Relaxed crystal structures

Nb4BeSi (P4/mcc), relaxed in r2SCAN:
{"group": "P4/mcc", "cell": {"a": 6.097, "c": 5.028}, "sites": [["Nb", "8m", 0.1706, 0.348, 0], ["Si", "2a", 0, 0, 0.25], ["Be", "2c", 0.5, 0.5, 0.25]]}

Nb4V12BeB9 (P4/mcc), relaxed in r2SCAN:
{"group": "P4/mcc", "cell": {"a": 5.82, "c": 16.825}, "sites": [["Nb", "8m", 0.1795, 0.6791, 0], ["V", "16n", 0.1796, 0.67, 0.1846], ["V", "4g", 0, 0, 0.0989], ["V", "4h", 0.5, 0.5, 0.0994], ["B", "16n", 0.3873, 0.8896, 0.0997], ["Be", "2a", 0, 0, 0.25], ["B", "2c", 0.5, 0.5, 0.25]]}

Nb4V12BeSiB8 (P4/mcc), relaxed in r2SCAN:
{"group": "P4/mcc", "cell": {"a": 5.852, "c": 17.093}, "sites": [["Nb", "8m", 0.1788, 0.6796, 0], ["V", "16n", 0.1715, 0.6763, 0.1811], ["V", "4g", 0, 0, 0.0975], ["V", "4h", 0.5, 0.5, 0.0968], ["B", "16n", 0.3888, 0.8879, 0.098], ["Be", "2a", 0, 0, 0.25], ["Si", "2c", 0.5, 0.5, 0.25]]}

Nb2V5CrBeB4 (P4/mcc), relaxed in r2SCAN:
{"group": "P4/mcc", "cell": {"a": 5.802, "c": 16.946}, "sites": [["Nb", "8m", 0.1776, 0.6818, 0], ["V", "16n", 0.1735, 0.6773, 0.1823], ["Cr", "4g", 0, 0, 0.0984], ["V", "4h", 0.5, 0.5, 0.0976], ["B", "16n", 0.388, 0.8879, 0.099], ["Be", "2a", 0, 0, 0.25], ["Be", "2c", 0.5, 0.5, 0.25]]}

Nb2V6BeB4 (I4/mcm), relaxed in r2SCAN:
{"group": "I4/mcm", "cell": {"a": 5.85, "c": 16.9}, "sites": [["Nb", "8h", 0.1793, 0.6793, 0], ["V", "8f", 0, 0, 0.0981], ["V", "16l", 0.1746, 0.6746, 0.1836], ["Be", "4a", 0, 0, 0.25], ["B", "16l", 0.1111, 0.6111, 0.401]]}

Nb4V12SiB9 (P4/mcc), relaxed in r2SCAN:
{"group": "P4/mcc", "cell": {"a": 5.827, "c": 16.997}, "sites": [["Nb", "8m", 0.1795, 0.6783, 0], ["V", "16n", 0.1809, 0.6673, 0.1828], ["V", "4g", 0, 0, 0.0975], ["V", "4h", 0.5, 0.5, 0.099], ["B", "16n", 0.3868, 0.8898, 0.0985], ["Si", "2a", 0, 0, 0.25], ["B", "2c", 0.5, 0.5, 0.25]]}

Nb2V9SiB6 (P4/mcc), relaxed in r2SCAN:
{"group": "P4/mcc", "cell": {"a": 5.866, "c": 22.963}, "sites": [["Nb", "2b", 0, 0, 0], ["Nb", "2d", 0.5, 0.5, 0], ["Nb", "4g", 0, 0, 0.1329], ["V", "4h", 0.5, 0.5, 0.1336], ["V", "16n", 0.1783, 0.6733, 0.067], ["V", "16n", 0.1732, 0.6677, 0.1977], ["B", "8m", 0.3926, 0.894, 0], ["B", "16n", 0.3937, 0.8855, 0.1338], ["Si", "2a", 0, 0, 0.25], ["Si", "2c", 0.5, 0.5, 0.25]]}

Nb2Be17 (I4/mcm), relaxed in r2SCAN:
{"group": "I4/mcm", "cell": {"a": 7.113, "c": 14.445}, "sites": [["Nb", "8f", 0, 0, 0.1313], ["Be", "4d", 0, 0.5, 0], ["Be", "16k", 0.0654, 0.215, 0], ["Be", "16l", 0.1729, 0.6729, 0.1007], ["Be", "16l", 0.3794, 0.8794, 0.1233], ["Be", "16j", 0.2502, 0, 0.25]]}

Nb2V5MnSiB4 (P4/mcc), relaxed in r2SCAN:
{"group": "P4/mcc", "cell": {"a": 5.794, "c": 17.299}, "sites": [["Nb", "8m", 0.1755, 0.6823, 0], ["V", "16n", 0.1714, 0.6717, 0.1806], ["Mn", "4g", 0, 0, 0.1027], ["V", "4h", 0.5, 0.5, 0.0969], ["B", "16n", 0.3856, 0.8872, 0.0971], ["Si", "2a", 0, 0, 0.25], ["Si", "2c", 0.5, 0.5, 0.25]]}

Nb2V5BeSiB4 (P4/mcc), relaxed in r2SCAN:
{"group": "P4/mcc", "cell": {"a": 5.777, "c": 17.187}, "sites": [["Nb", "8m", 0.1726, 0.6879, 0], ["V", "16n", 0.1727, 0.6715, 0.1817], ["Be", "4g", 0, 0, 0.1035], ["V", "4h", 0.5, 0.5, 0.0956], ["B", "16n", 0.3933, 0.8862, 0.0974], ["Si", "2a", 0, 0, 0.25], ["Si", "2c", 0.5, 0.5, 0.25]]}

Nb2V4CrMnSiB4 (P4/mcc), relaxed in r2SCAN:
{"group": "P4/mcc", "cell": {"a": 5.76, "c": 17.295}, "sites": [["Nb", "8m", 0.178, 0.6795, 0], ["V", "16n", 0.1722, 0.67, 0.1809], ["Mn", "4g", 0, 0, 0.1021], ["Cr", "4h", 0.5, 0.5, 0.0983], ["B", "16n", 0.385, 0.8863, 0.0971], ["Si", "2a", 0, 0, 0.25], ["Si", "2c", 0.5, 0.5, 0.25]]}

Nb2V5MnSiB4 (I4cm), relaxed in r2SCAN:
{"group": "I4cm", "cell": {"a": 5.79, "c": 17.234}, "sites": [["V", "8c", 0.1769, 0.6769, 0], ["Nb", "8c", 0.1748, 0.6748, 0.1792], ["V", "8c", 0.1694, 0.6694, 0.8295], ["Mn", "4a", 0, 0, 0.0835], ["V", "4a", 0, 0, 0.9143], ["B", "8c", 0.3851, 0.8851, 0.0849], ["B", "8c", 0.3866, 0.8866, 0.9134], ["Si", "4a", 0, 0, 0.2642]]}

Nb2V5MnSiB4 (Imm2), relaxed in r2SCAN:
{"group": "Imm2", "cell": {"a": 3.038, "b": 2.965, "c": 32.825}, "sites": [["V", "2a", 0, 0, 0], ["B", "2a", 0, 0, 0.5211], ["B", "2b", 0, 0.5, 0.551], ["V", "2b", 0, 0.5, 0.0717], ["V", "2b", 0, 0.5, 0.622], ["B", "2b", 0, 0.5, 0.1427], ["B", "2a", 0, 0, 0.1735], ["V", "2a", 0, 0, 0.6926], ["Nb", "2a", 0, 0, 0.2502], ["Si", "2a", 0, 0, 0.8014], ["Nb", "2a", 0, 0, 0.3539], ["V", "2a", 0, 0, 0.9093], ["Mn", "2a", 0, 0, 0.4515]]}

Nb2V5MnSiB4 (Imm2), no spin, relaxed in r2SCAN:
{"group": "Imm2", "cell": {"a": 2.997, "b": 2.932, "c": 33.081}, "sites": [["V", "2a", 0, 0, 0], ["B", "2a", 0, 0, 0.521], ["B", "2b", 0, 0.5, 0.5511], ["V", "2b", 0, 0.5, 0.0718], ["V", "2b", 0, 0.5, 0.6214], ["B", "2b", 0, 0.5, 0.1424], ["B", "2a", 0, 0, 0.1731], ["V", "2a", 0, 0, 0.6919], ["Nb", "2a", 0, 0, 0.2507], ["Si", "2a", 0, 0, 0.8039], ["Nb", "2a", 0, 0, 0.3575], ["V", "2a", 0, 0, 0.9155], ["Mn", "2a", 0, 0, 0.4535]]}

Nb2V5MnSiB4 (P4cc), relaxed in r2SCAN:
{"group": "P4cc", "cell": {"a": 5.809, "c": 17.197}, "sites": [["V", "8d", 0.1773, 0.6769, 0], ["Nb", "8d", 0.1692, 0.6786, 0.1794], ["V", "8d", 0.171, 0.6673, 0.8296], ["Mn", "2a", 0, 0, 0.0795], ["Mn", "2a", 0, 0, 0.9136], ["V", "2b", 0.5, 0.5, 0.5863], ["V", "2b", 0.5, 0.5, 0.4131], ["B", "8d", 0.3857, 0.886, 0.085], ["B", "8d", 0.3853, 0.8875, 0.9133], ["Si", "2a", 0, 0, 0.2668], ["Si", "2b", 0.5, 0.5, 0.7602]]}
